Relaxed structures from a DFT study of interstitial H in amorphous In-Ga oxide (In:Ga = 2:1)

They can include metastable forms and reference structures, such as a clean host or a free molecule. Learned potentials proposed many of the starting structures, and made any amorphous part.

A periodic cell (Ga24HIn48O108, charge +1), relaxed in r2SCAN:
181
Lattice="13.1928 0 0 0 13.1928 0 0 0 13.1928" pbc="T T T"
In 1.226 6.939 0.065
O 12.425 8.105 0.115
O 4.563 10.492 0.084
O 9.284 3.272 0.186
O 3.941 2.784 0.252
In 8.323 9.253 0.337
In 11.346 12.19 0.277
In 4.697 7.167 0.364
Ga 0.316 1.703 0.497
O 6.587 2.648 0.615
In 3.21 11.972 0.653
In 8.089 12.343 0.747
In 0.571 9.707 0.799
O 9.591 0.608 0.887
Ga 10.919 7.172 0.902
O 6.638 8.043 0.863
O 1.697 0.329 1.099
Ga 10.756 4.293 1.071
Ga 5.195 3.694 1.329
O 5.509 5.434 1.256
In 7.503 6.128 1.3
O 4.585 0.292 1.433
O 1.398 2.941 1.507
O 12.284 0.69 1.563
O 9.664 5.842 1.641
O 7.209 10.694 1.62
In 8.301 2.153 1.799
O 3.844 8.259 1.849
O 12.185 10.965 1.849
In 5.351 9.68 1.865
O 1.895 10.892 1.909
O 12.213 5.118 2.119
O 1.083 7.778 2.087
In 3.044 1.65 2.233
O 9.176 8.903 2.205
O 10.369 2.945 2.433
O 7.346 0.286 2.472
Ga 0.407 4.026 2.608
O 11.357 7.699 2.666
In 0.524 12.537 2.675
O 4.328 11.326 2.844
O 4.334 3.216 2.916
In 10.9 9.806 3.012
Ga 5.599 12.75 2.99
Ga 11.46 1.49 3.2
H 10.21 3.578 3.245
O 7.345 3.168 3.35
O 7.466 6.334 3.34
O 1.501 5.205 3.51
In 12.986 6.737 3.589
In 2.7 7.741 3.552
O 12.76 2.782 3.694
In 9.622 6.465 3.681
In 7.976 9.814 3.731
O 9.478 11.286 3.747
O 6.046 8.905 3.827
Ga 2.763 10.877 3.829
O 2.119 0.799 3.953
O 4.224 6.379 4.003
O 4.815 0.867 4.059
Ga 5.95 7.004 4.116
O 12.4 0.163 4.2
Ga 5.752 2.505 4.238
O 9.811 1.368 4.345
O 9.691 4.393 4.317
O 6.594 11.703 4.299
O 1.062 11.357 4.351
In 8.357 12.929 4.421
In 3.301 4.571 4.538
O 3.284 9.364 4.745
Ga 8.538 2.909 4.802
O 11.832 9.667 4.844
O 9.095 8.103 4.875
O 11.413 6.397 5.12
O 1.076 7.538 5.07
In 0.621 1.839 5.243
Ga 3.404 0.384 5.32
O 7.133 1.597 5.299
O 5.213 3.919 5.26
In 5.417 10.356 5.442
In 12.474 11.524 5.476
O 3.581 11.745 5.487
O 2.308 3.139 5.681
In 11.021 4.457 5.931
O 6.391 6.885 5.927
O 7.449 9.714 6.083
In 10.833 8.335 6.16
Ga 7.841 7.917 6.336
O 12.118 2.635 6.354
O 9.283 3.038 6.49
O 8.737 12.917 6.544
In 10.395 1.124 6.554
O 4.341 1.174 6.721
O 1.703 0.76 6.773
In 5.519 5.1 6.886
O 3.609 6.028 6.914
Ga 0.857 7.554 6.881
O 11.859 12.918 6.894
In 6.401 0.69 7.032
In 2.538 10.53 6.959
Ga 2.92 2.307 7.306
O 4.592 9.697 7.257
O 10.389 10.173 7.277
O 0.5 11.005 7.275
O 6.333 11.816 7.337
O 9.223 7.537 7.494
In 8.445 11.035 7.48
O 12.378 8.123 7.642
O 0.746 5.936 7.777
O 7.232 4.731 7.929
In 4.111 7.774 7.919
O 2.077 8.618 7.889
O 4.143 3.669 7.995
O 11.101 4.772 7.96
In 0.383 12.972 8.144
O 1.44 3.112 8.395
In 12.273 3.083 8.453
In 8.658 3.244 8.497
In 2.453 5.005 8.499
In 12.036 10.125 8.521
O 3.371 11.732 8.548
O 10.297 1.859 8.612
Ga 5.136 11.115 8.574
O 7.097 1.758 8.662
O 5.934 7.15 8.705
In 12.276 6.137 9.069
Ga 9.308 8.213 9.209
O 8.075 9.718 9.16
O 12.787 1.319 9.383
Ga 7.041 5.708 9.487
O 3.385 1.453 9.581
O 12.08 11.962 9.612
O 3.083 6.822 9.674
In 4.813 3.03 9.833
O 8.944 12.304 9.875
O 5.564 12.547 9.899
In 10.739 0.378 9.995
O 10.632 7.032 10.036
O 4.986 9.947 10.028
Ga 3.467 12.854 10.039
In 1.428 1.932 10.181
O 12.566 4.249 10.226
O 8.509 4.463 10.226
O 8.044 7.17 10.234
O 10.424 9.602 10.241
O 0.196 9.777 10.182
O 1.494 12.745 10.17
In 1.718 8.323 10.305
In 6.406 8.497 10.342
In 7.364 0.514 10.378
O 5.66 4.889 10.461
O 3.087 4.204 10.619
O 0.107 7.065 10.698
Ga 8.946 10.675 10.785
Ga 0.244 11.549 10.854
Ga 4.134 5.918 10.976
O 8.968 1.711 11.236
O 6.09 2.138 11.184
In 11.75 8.388 11.351
In 9.387 6.065 11.516
O 5.107 7.401 11.567
O 7.415 9.969 11.701
In 5.551 11.232 11.662
In 7.637 3.455 11.945
O 3.835 12.82 11.921
O 11.403 0.473 11.967
Ga 12.458 4.353 12.012
O 1.128 2.294 12.124
O 1.818 8.745 12.414
O 6.796 12.877 12.391
O 7.737 5.442 12.594
O 13.1 11.289 12.604
Ga 10.239 1.772 12.669
In 2.398 3.918 12.667
O 11.098 5.489 12.697
O 3.166 5.943 12.714
O 9.809 7.899 12.729
In 5.218 1.137 12.812
O 9.552 11.129 12.791
O 0.667 5.017 12.961
O 11.87 2.933 13.16

A periodic cell (Ga24HIn48O108, charge +1), relaxed in HSE06:
181
Lattice="13.1928 0 0 0 13.1928 0 0 0 13.1928" pbc="T T T"
In 1.251 6.932 0.142
O 12.411 8.101 0.132
O 4.579 10.512 0.091
O 3.938 2.806 0.227
O 9.276 3.268 0.217
In 11.331 12.186 0.243
In 8.323 9.251 0.332
In 4.735 7.13 0.384
Ga 0.308 1.716 0.486
O 6.582 2.633 0.624
In 0.548 9.727 0.74
In 3.227 11.979 0.67
In 8.079 12.331 0.757
O 9.561 0.607 0.884
Ga 10.9 7.192 0.936
O 6.664 8.023 0.862
O 1.691 0.336 1.108
Ga 10.756 4.29 1.068
Ga 5.19 3.68 1.324
O 5.539 5.413 1.277
In 7.526 6.119 1.301
O 4.572 0.319 1.443
O 12.273 0.686 1.526
O 1.39 2.948 1.492
O 7.203 10.673 1.615
O 9.676 5.846 1.658
In 8.29 2.135 1.803
O 3.873 8.232 1.843
O 1.876 10.887 1.844
O 12.166 10.959 1.81
In 5.343 9.676 1.858
O 12.219 5.107 2.111
O 1.1 7.745 2.112
In 3.02 1.649 2.23
O 9.205 8.912 2.177
O 10.376 2.931 2.439
O 7.343 0.262 2.487
Ga 0.398 4.009 2.611
In 0.5 12.511 2.619
O 11.366 7.701 2.691
O 4.309 11.339 2.82
O 4.327 3.194 2.907
In 10.904 9.815 3.009
Ga 5.593 12.748 3.002
Ga 11.462 1.47 3.192
H 10.218 3.552 3.243
O 7.481 6.322 3.335
O 7.356 3.124 3.371
O 1.498 5.172 3.51
In 2.721 7.734 3.548
In 12.994 6.727 3.592
O 12.769 2.751 3.685
In 9.631 6.44 3.702
In 7.976 9.79 3.698
O 9.445 11.266 3.723
O 6.065 8.881 3.807
Ga 2.767 10.883 3.833
O 2.137 0.831 3.975
O 4.225 6.362 4.014
O 12.404 0.132 4.149
O 4.833 0.857 4.087
Ga 5.96 6.979 4.11
Ga 5.765 2.486 4.259
O 9.695 4.377 4.333
O 1.059 11.352 4.283
O 6.568 11.681 4.305
O 9.809 1.348 4.351
In 8.349 12.9 4.431
In 3.307 4.536 4.485
O 3.344 9.363 4.681
Ga 8.556 2.877 4.812
O 11.802 9.711 4.85
O 9.104 8.097 4.864
O 11.415 6.386 5.115
O 1.091 7.525 5.054
In 0.632 1.856 5.244
Ga 3.406 0.384 5.325
O 7.136 1.579 5.335
O 5.199 3.907 5.255
In 5.402 10.309 5.416
In 12.515 11.541 5.452
O 3.551 11.739 5.498
O 2.302 3.166 5.684
In 11.022 4.448 5.929
O 6.406 6.862 5.915
O 7.437 9.699 6.077
In 10.834 8.347 6.153
Ga 7.845 7.908 6.317
O 12.123 2.642 6.355
O 9.286 3.027 6.505
O 8.789 12.87 6.518
In 10.391 1.117 6.563
O 4.322 1.173 6.738
O 1.689 0.787 6.78
O 11.878 12.936 6.847
In 5.502 5.089 6.876
Ga 0.88 7.562 6.866
O 3.638 6.046 6.98
In 2.56 10.572 7.029
In 6.373 0.695 7.053
Ga 2.909 2.336 7.297
O 4.606 9.722 7.259
O 10.395 10.141 7.319
O 0.519 11.04 7.253
O 6.378 11.839 7.38
O 9.218 7.545 7.48
In 8.454 11.009 7.45
O 12.392 8.134 7.605
O 0.769 5.97 7.804
O 2.103 8.639 7.83
O 7.194 4.718 7.936
O 11.134 4.781 7.937
In 4.113 7.803 7.946
O 4.136 3.663 8.014
In 0.361 12.995 8.123
O 1.448 3.122 8.416
In 12.27 3.092 8.455
In 8.63 3.23 8.498
In 2.456 5.02 8.513
In 12.072 10.115 8.513
O 10.292 1.856 8.619
Ga 5.172 11.132 8.591
O 3.41 11.749 8.582
O 7.135 1.718 8.661
O 5.929 7.185 8.725
In 12.267 6.151 9.049
Ga 9.303 8.213 9.197
O 8.109 9.733 9.164
O 12.779 1.329 9.37
Ga 7.017 5.715 9.482
O 12.086 11.968 9.581
O 3.391 1.477 9.655
O 3.062 6.879 9.701
In 4.771 3.073 9.877
O 8.956 12.326 9.941
O 5.57 12.564 9.932
In 10.743 0.369 9.983
O 10.599 7.013 10.018
O 5.037 9.967 10.037
O 0.296 9.835 10.103
Ga 3.486 12.876 10.065
In 1.415 1.909 10.177
O 12.54 4.269 10.216
O 8.48 4.456 10.217
O 8.035 7.169 10.231
O 1.5 12.776 10.153
In 1.683 8.318 10.346
O 10.446 9.595 10.267
In 7.363 0.523 10.399
In 6.41 8.494 10.368
O 5.626 4.926 10.457
O 3.069 4.264 10.618
O 0.037 7.119 10.66
Ga 8.957 10.671 10.778
Ga 0.26 11.564 10.817
Ga 4.114 5.961 10.987
O 6.074 2.159 11.186
O 8.93 1.743 11.264
In 11.673 8.331 11.388
In 9.368 6.046 11.501
O 5.102 7.421 11.594
O 7.43 9.967 11.702
In 5.565 11.24 11.674
O 3.837 12.818 11.943
O 11.36 0.478 11.954
In 7.642 3.443 11.954
Ga 12.442 4.369 12.002
O 1.125 2.302 12.113
O 1.78 8.717 12.434
O 6.788 12.885 12.414
O 7.746 5.42 12.603
O 13.07 11.292 12.556
Ga 10.217 1.773 12.676
In 2.386 3.927 12.651
O 11.072 5.479 12.685
O 3.175 5.944 12.747
O 9.803 7.88 12.731
In 5.211 1.143 12.812
O 9.544 11.128 12.817
O 0.671 5.045 12.909
O 11.864 2.941 13.145

A periodic cell (Ga24HIn48O108, charge +1), relaxed in r2SCAN:
181
Lattice="13.1928 0 0 0 13.1928 0 0 0 13.1928" pbc="T T T"
O 9.287 3.261 0.143
In 1.248 6.95 0.068
O 12.443 8.093 0.108
O 4.568 10.493 0.094
O 3.953 2.786 0.248
In 11.336 12.201 0.276
In 4.712 7.158 0.376
In 8.334 9.235 0.358
Ga 0.321 1.706 0.487
O 6.605 2.638 0.627
In 3.212 11.97 0.661
In 8.081 12.335 0.749
In 0.564 9.714 0.798
O 9.598 0.575 0.854
Ga 10.962 7.103 0.876
O 6.645 8.032 0.88
O 1.71 0.333 1.097
Ga 10.75 4.237 1.109
Ga 5.211 3.683 1.333
O 5.515 5.425 1.276
In 7.508 6.111 1.311
O 4.594 0.292 1.436
O 12.298 0.69 1.544
O 1.405 2.947 1.5
O 7.217 10.683 1.629
O 9.662 5.817 1.651
In 8.341 2.153 1.807
O 12.174 10.966 1.845
O 3.848 8.254 1.854
In 5.352 9.679 1.873
O 1.887 10.898 1.914
O 12.215 5.13 2.112
O 1.084 7.788 2.091
In 3.046 1.65 2.23
O 9.151 8.871 2.255
O 10.337 2.899 2.412
O 7.357 0.285 2.481
Ga 0.418 4.042 2.594
O 11.363 7.7 2.64
In 0.509 12.556 2.668
O 4.335 3.213 2.917
O 4.325 11.328 2.852
In 10.89 9.807 3.002
Ga 5.6 12.753 2.993
Ga 11.441 1.548 3.172
O 7.341 3.157 3.364
O 7.472 6.338 3.354
H 10.096 3.862 3.464
O 1.514 5.224 3.491
In 9.62 6.566 3.639
In 12.985 6.745 3.585
In 2.7 7.741 3.555
O 12.761 2.817 3.69
O 6.036 8.909 3.842
In 7.964 9.825 3.759
Ga 2.745 10.884 3.826
O 9.477 11.286 3.752
O 2.112 0.808 3.95
O 4.226 6.385 4.016
O 4.808 0.864 4.064
Ga 5.953 7.009 4.127
O 12.374 0.203 4.183
Ga 5.74 2.505 4.242
O 9.698 4.4 4.261
O 1.045 11.383 4.346
O 6.589 11.701 4.305
O 9.786 1.373 4.382
In 8.354 12.922 4.435
In 3.299 4.572 4.529
O 3.261 9.371 4.746
Ga 8.512 2.863 4.81
O 11.822 9.67 4.839
O 9.082 8.128 4.907
O 11.38 6.4 5.102
O 1.065 7.533 5.075
In 0.605 1.842 5.228
Ga 3.388 0.387 5.319
O 7.109 1.591 5.322
O 5.203 3.92 5.265
In 5.401 10.363 5.449
In 12.456 11.536 5.462
O 3.566 11.75 5.491
O 2.292 3.152 5.674
In 11.036 4.472 5.93
O 6.389 6.887 5.938
O 7.432 9.723 6.108
In 10.822 8.351 6.174
O 12.109 2.651 6.349
Ga 7.827 7.927 6.368
In 10.392 1.135 6.543
O 9.283 3.113 6.466
O 8.733 12.921 6.557
O 4.319 1.181 6.723
O 1.686 0.773 6.768
In 5.508 5.103 6.89
O 3.605 6.039 6.931
Ga 0.854 7.557 6.887
O 11.856 12.93 6.879
In 6.37 0.69 7.048
In 2.524 10.535 6.963
Ga 2.902 2.324 7.296
O 4.577 9.703 7.262
O 10.382 10.186 7.283
O 0.487 11.012 7.268
O 6.317 11.82 7.342
O 9.219 7.541 7.51
In 8.437 11.047 7.506
O 12.371 8.127 7.643
O 0.742 5.939 7.783
O 7.219 4.736 7.934
In 4.11 7.783 7.935
O 2.068 8.624 7.897
O 4.133 3.672 7.998
O 11.106 4.788 7.958
In 0.37 12.979 8.137
O 1.432 3.121 8.4
In 12.271 3.097 8.453
In 8.647 3.253 8.488
In 2.45 5.014 8.514
In 12.031 10.133 8.523
O 10.284 1.87 8.584
Ga 5.123 11.116 8.581
O 3.359 11.733 8.558
O 7.089 1.765 8.661
O 5.939 7.162 8.711
In 12.275 6.146 9.079
Ga 9.306 8.211 9.227
O 8.068 9.713 9.175
O 12.771 1.329 9.373
Ga 7.038 5.713 9.494
O 3.382 1.457 9.599
O 12.067 11.974 9.604
O 3.083 6.836 9.685
In 4.806 3.034 9.838
O 8.933 12.29 9.864
O 5.558 12.548 9.901
In 10.716 0.39 9.985
O 4.98 9.946 10.033
Ga 3.458 12.857 10.048
O 10.63 7.03 10.053
In 1.416 1.926 10.178
O 12.55 4.258 10.236
O 8.508 4.462 10.226
O 8.044 7.167 10.25
O 10.421 9.603 10.247
O 0.19 9.792 10.182
O 1.481 12.758 10.171
In 1.717 8.342 10.307
In 7.36 0.51 10.373
In 6.409 8.501 10.354
O 5.656 4.892 10.463
O 3.086 4.219 10.621
O 0.11 7.08 10.694
Ga 8.943 10.673 10.805
Ga 0.226 11.566 10.855
Ga 4.134 5.926 10.983
O 8.987 1.69 11.202
O 6.093 2.139 11.185
In 11.752 8.397 11.356
In 9.386 6.059 11.529
O 5.113 7.402 11.578
O 7.411 9.962 11.719
In 5.548 11.23 11.666
O 11.413 0.471 11.949
In 7.637 3.451 11.942
O 3.836 12.815 11.926
Ga 12.459 4.361 12.025
O 1.142 2.296 12.121
O 1.824 8.759 12.415
O 6.797 12.873 12.388
O 7.729 5.438 12.599
O 13.088 11.291 12.604
Ga 10.246 1.764 12.653
In 2.404 3.92 12.67
O 11.097 5.485 12.723
O 3.176 5.943 12.726
In 5.226 1.134 12.815
O 9.82 7.887 12.75
O 9.55 11.109 12.792
O 0.676 5.028 12.96
O 11.883 2.93 13.153

A periodic cell (Ga24HIn48O108, charge +1), relaxed in HSE06:
181
Lattice="13.1928 0 0 0 13.1928 0 0 0 13.1928" pbc="T T T"
In 1.278 6.947 0.137
O 12.438 8.087 0.12
O 4.582 10.512 0.101
O 3.953 2.806 0.226
O 9.282 3.254 0.171
In 11.319 12.198 0.244
In 4.754 7.12 0.393
In 8.338 9.231 0.357
Ga 0.317 1.718 0.476
O 6.606 2.62 0.637
In 0.542 9.734 0.741
In 3.23 11.978 0.678
O 9.572 0.568 0.848
In 8.07 12.322 0.758
Ga 10.96 7.092 0.892
O 6.673 8.01 0.878
O 1.708 0.338 1.106
Ga 10.749 4.22 1.115
Ga 5.211 3.666 1.328
O 5.548 5.402 1.295
In 7.534 6.101 1.311
O 4.584 0.317 1.446
O 12.291 0.684 1.505
O 1.401 2.953 1.486
O 7.208 10.665 1.622
O 9.673 5.81 1.668
In 8.338 2.133 1.816
O 3.878 8.224 1.845
O 12.154 10.957 1.808
In 5.344 9.674 1.865
O 1.87 10.892 1.855
O 12.22 5.116 2.104
O 1.102 7.757 2.112
In 3.026 1.648 2.227
O 9.17 8.882 2.238
O 10.336 2.875 2.419
O 7.357 0.261 2.497
Ga 0.412 4.027 2.595
In 0.485 12.533 2.613
O 11.368 7.694 2.652
O 4.308 11.339 2.828
O 4.332 3.19 2.909
In 10.891 9.812 2.995
Ga 5.596 12.751 3.004
Ga 11.444 1.531 3.163
O 7.491 6.332 3.348
O 7.35 3.114 3.387
H 10.091 3.855 3.483
O 1.513 5.196 3.488
In 2.72 7.731 3.548
In 12.993 6.737 3.585
O 12.771 2.79 3.679
In 9.634 6.553 3.651
In 7.961 9.807 3.732
O 9.447 11.268 3.731
O 6.052 8.886 3.823
Ga 2.746 10.887 3.823
O 2.131 0.84 3.969
O 4.229 6.368 4.027
O 12.379 0.179 4.132
O 4.826 0.852 4.091
Ga 5.964 6.985 4.121
Ga 5.75 2.486 4.262
O 9.698 4.382 4.272
O 1.041 11.382 4.281
O 6.565 11.678 4.311
O 9.781 1.35 4.398
In 8.347 12.891 4.448
In 3.305 4.539 4.478
O 3.315 9.369 4.68
Ga 8.523 2.826 4.826
O 11.794 9.71 4.839
O 9.094 8.125 4.899
O 11.378 6.385 5.093
O 1.078 7.52 5.06
In 0.612 1.855 5.225
Ga 3.39 0.385 5.323
O 5.186 3.906 5.263
O 7.108 1.576 5.36
In 5.381 10.316 5.421
In 12.493 11.553 5.437
O 3.535 11.741 5.499
O 2.282 3.179 5.674
In 11.033 4.464 5.929
O 6.406 6.862 5.926
O 7.418 9.708 6.102
In 10.823 8.368 6.168
O 12.111 2.658 6.348
Ga 7.83 7.918 6.35
O 9.283 3.109 6.48
O 8.783 12.874 6.535
In 10.387 1.129 6.553
O 4.296 1.179 6.739
O 1.669 0.801 6.774
O 11.875 12.948 6.831
In 5.491 5.093 6.881
Ga 0.874 7.567 6.873
O 3.634 6.057 6.996
In 2.544 10.578 7.033
In 6.337 0.696 7.07
O 0.504 11.046 7.247
Ga 2.888 2.353 7.283
O 4.587 9.727 7.263
O 10.389 10.16 7.32
O 6.359 11.843 7.385
O 9.215 7.552 7.499
In 8.442 11.021 7.478
O 12.384 8.14 7.605
O 0.765 5.975 7.811
O 2.091 8.645 7.844
O 7.182 4.724 7.942
O 11.142 4.798 7.935
O 4.123 3.665 8.015
In 4.112 7.812 7.963
In 0.346 13.002 8.117
O 1.437 3.132 8.42
In 12.27 3.108 8.454
In 8.618 3.239 8.489
In 2.454 5.03 8.527
In 12.064 10.126 8.514
O 10.277 1.867 8.589
Ga 5.157 11.133 8.598
O 3.395 11.751 8.592
O 7.124 1.726 8.66
O 5.936 7.198 8.73
In 12.267 6.159 9.063
Ga 9.301 8.213 9.218
O 8.1 9.73 9.18
O 12.764 1.34 9.361
Ga 7.015 5.721 9.489
O 12.072 11.983 9.573
O 3.387 1.481 9.675
O 3.064 6.893 9.711
In 4.765 3.076 9.88
O 8.943 12.312 9.93
O 5.563 12.565 9.934
In 10.715 0.384 9.973
O 10.6 7.013 10.038
O 5.028 9.966 10.042
O 0.278 9.848 10.11
Ga 3.475 12.879 10.075
In 1.404 1.907 10.174
O 12.519 4.279 10.231
O 8.481 4.457 10.217
O 8.035 7.166 10.246
O 1.485 12.786 10.155
In 1.683 8.341 10.342
O 10.44 9.595 10.271
In 7.357 0.519 10.393
In 6.415 8.5 10.379
O 5.622 4.929 10.457
O 3.067 4.277 10.62
O 0.046 7.133 10.657
Ga 8.953 10.669 10.803
Ga 0.238 11.581 10.819
Ga 4.117 5.969 10.992
O 8.949 1.721 11.227
O 6.077 2.161 11.187
In 11.681 8.346 11.39
In 9.369 6.043 11.515
O 5.111 7.422 11.603
O 7.426 9.959 11.723
In 5.561 11.236 11.679
O 11.372 0.477 11.934
In 7.647 3.436 11.949
O 3.838 12.813 11.949
Ga 12.447 4.378 12.021
O 1.139 2.307 12.11
O 1.792 8.739 12.43
O 6.788 12.88 12.409
O 7.742 5.413 12.606
O 13.057 11.295 12.558
Ga 10.223 1.761 12.659
In 2.396 3.929 12.656
O 11.078 5.484 12.721
In 5.22 1.14 12.815
O 3.187 5.946 12.755
O 9.818 7.867 12.754
O 9.542 11.106 12.816
O 0.685 5.058 12.913
O 11.88 2.939 13.144

A periodic cell (Ga24HIn48O108, charge +1), relaxed in r2SCAN:
181
Lattice="13.1928 0 0 0 13.1928 0 0 0 13.1928" pbc="T T T"
O 4.515 10.312 0.023
O 9.312 3.271 0.137
O 12.437 8.119 0.081
O 3.982 2.788 0.247
In 8.341 9.311 0.344
In 11.36 12.204 0.297
Ga 0.344 1.712 0.501
O 6.635 2.64 0.622
In 3.249 11.932 0.696
In 8.103 12.382 0.731
O 6.603 8.193 0.751
O 9.648 0.558 0.853
Ga 10.907 7.114 0.888
In 0.495 9.681 0.921
O 1.76 0.307 1.122
Ga 10.696 4.258 1.226
In 7.324 6.302 1.186
O 5.338 5.416 1.305
O 4.631 0.273 1.412
Ga 5.249 3.602 1.376
O 1.438 2.942 1.52
O 12.347 0.669 1.554
O 9.597 5.853 1.627
O 7.18 10.78 1.612
In 8.385 2.178 1.829
O 3.887 8.25 1.862
In 5.443 9.621 1.932
O 1.905 10.854 1.905
O 12.171 10.972 1.888
H 4.823 5.801 2.047
O 1.062 7.784 2.013
O 12.216 5.133 2.136
In 3.065 1.634 2.248
O 9.128 8.963 2.247
O 10.331 2.852 2.408
O 7.388 0.311 2.475
Ga 0.44 4.05 2.599
O 11.341 7.722 2.618
In 0.541 12.587 2.699
O 4.34 11.311 2.783
O 4.345 3.191 2.937
In 10.878 9.81 3.038
Ga 5.645 12.733 2.962
Ga 11.44 1.583 3.202
O 7.364 6.42 3.229
O 7.322 3.166 3.345
O 1.544 5.247 3.483
In 2.663 7.705 3.496
In 9.518 6.468 3.646
In 12.944 6.74 3.575
O 12.807 2.811 3.687
O 4.254 6.338 3.846
In 7.995 9.844 3.821
Ga 2.773 10.84 3.801
O 9.505 11.302 3.84
O 6.042 8.947 3.91
O 2.133 0.808 3.974
O 4.833 0.834 4.043
O 12.397 0.218 4.21
Ga 5.932 7.051 4.153
Ga 5.77 2.485 4.253
O 1.078 11.377 4.341
O 6.622 11.707 4.298
O 9.813 1.38 4.397
In 8.37 12.972 4.437
O 9.482 4.592 4.532
In 3.288 4.601 4.606
O 3.224 9.319 4.725
Ga 8.584 2.968 4.767
O 9.073 8.093 4.888
O 11.852 9.661 4.851
O 11.439 6.426 5.12
O 1.07 7.497 5.061
Ga 3.428 0.365 5.308
O 7.142 1.603 5.305
In 0.611 1.847 5.251
O 5.2 3.906 5.264
In 5.466 10.427 5.519
In 12.471 11.544 5.453
O 3.602 11.718 5.461
O 2.292 3.157 5.711
In 10.973 4.492 5.942
O 6.391 6.868 5.936
O 7.468 9.705 6.131
In 10.842 8.308 6.153
O 12.117 2.662 6.353
Ga 7.846 7.897 6.373
O 9.286 2.986 6.511
In 10.403 1.125 6.556
O 8.711 12.921 6.583
O 4.346 1.165 6.715
O 1.703 0.761 6.784
O 3.634 5.985 6.848
In 5.561 5.048 6.895
Ga 0.835 7.523 6.866
In 2.534 10.499 6.921
O 11.857 12.901 6.91
In 6.429 0.691 7.033
Ga 2.921 2.293 7.305
O 4.575 9.676 7.26
O 10.388 10.143 7.276
O 0.51 10.995 7.26
O 6.292 11.802 7.312
O 9.241 7.505 7.507
In 8.469 11.043 7.507
O 12.386 8.111 7.658
O 7.264 4.724 7.949
O 0.772 5.953 7.851
In 4.148 7.729 7.875
O 2.083 8.58 7.878
O 4.163 3.65 8.012
O 11.117 4.772 7.981
In 0.4 12.957 8.152
O 1.465 3.112 8.419
In 12.281 3.071 8.451
In 8.688 3.235 8.506
In 2.489 4.989 8.51
In 12.046 10.128 8.494
O 3.344 11.721 8.54
O 10.33 1.855 8.631
Ga 5.109 11.122 8.58
O 7.108 1.759 8.668
O 5.988 7.154 8.665
In 12.287 6.101 9.126
O 8.079 9.693 9.149
Ga 9.335 8.196 9.214
O 12.82 1.309 9.384
Ga 7.067 5.705 9.503
O 3.397 1.431 9.638
O 3.145 6.788 9.643
O 12.098 11.941 9.618
O 8.95 12.283 9.834
In 4.815 3.027 9.863
O 5.564 12.546 9.887
In 10.752 0.366 10.001
O 4.976 9.951 10.034
O 10.661 7.028 10.074
In 1.715 8.282 10.149
Ga 3.451 12.824 10.057
In 1.438 1.939 10.207
O 8.534 4.459 10.249
O 10.421 9.604 10.22
O 0.191 9.735 10.178
O 1.498 12.708 10.213
O 12.557 4.225 10.264
O 8.069 7.163 10.251
In 6.45 8.528 10.277
In 7.381 0.506 10.365
O 5.673 4.901 10.464
O 3.118 4.199 10.655
O 0.153 7.048 10.791
Ga 8.962 10.684 10.793
Ga 0.243 11.513 10.876
Ga 4.173 5.918 11.035
O 9.001 1.664 11.232
O 6.113 2.133 11.188
In 11.742 8.428 11.343
O 5.131 7.458 11.509
In 9.38 6.058 11.567
O 7.418 9.999 11.675
In 5.574 11.228 11.659
O 3.873 12.733 11.948
O 11.447 0.449 11.954
In 7.674 3.429 11.951
Ga 12.415 4.309 12.057
O 1.222 2.271 12.159
O 2.002 8.694 12.326
O 6.796 12.869 12.374
O 7.677 5.428 12.6
O 13.068 11.18 12.614
Ga 10.288 1.764 12.677
In 2.437 3.959 12.703
O 3.12 6.065 12.669
O 9.814 7.913 12.741
In 5.225 1.129 12.795
O 11.094 5.485 12.752
O 9.562 11.119 12.77
O 0.648 4.95 12.995
In 3.988 8.149 13.026
In 1.079 6.912 13.074
O 11.9 2.882 13.17
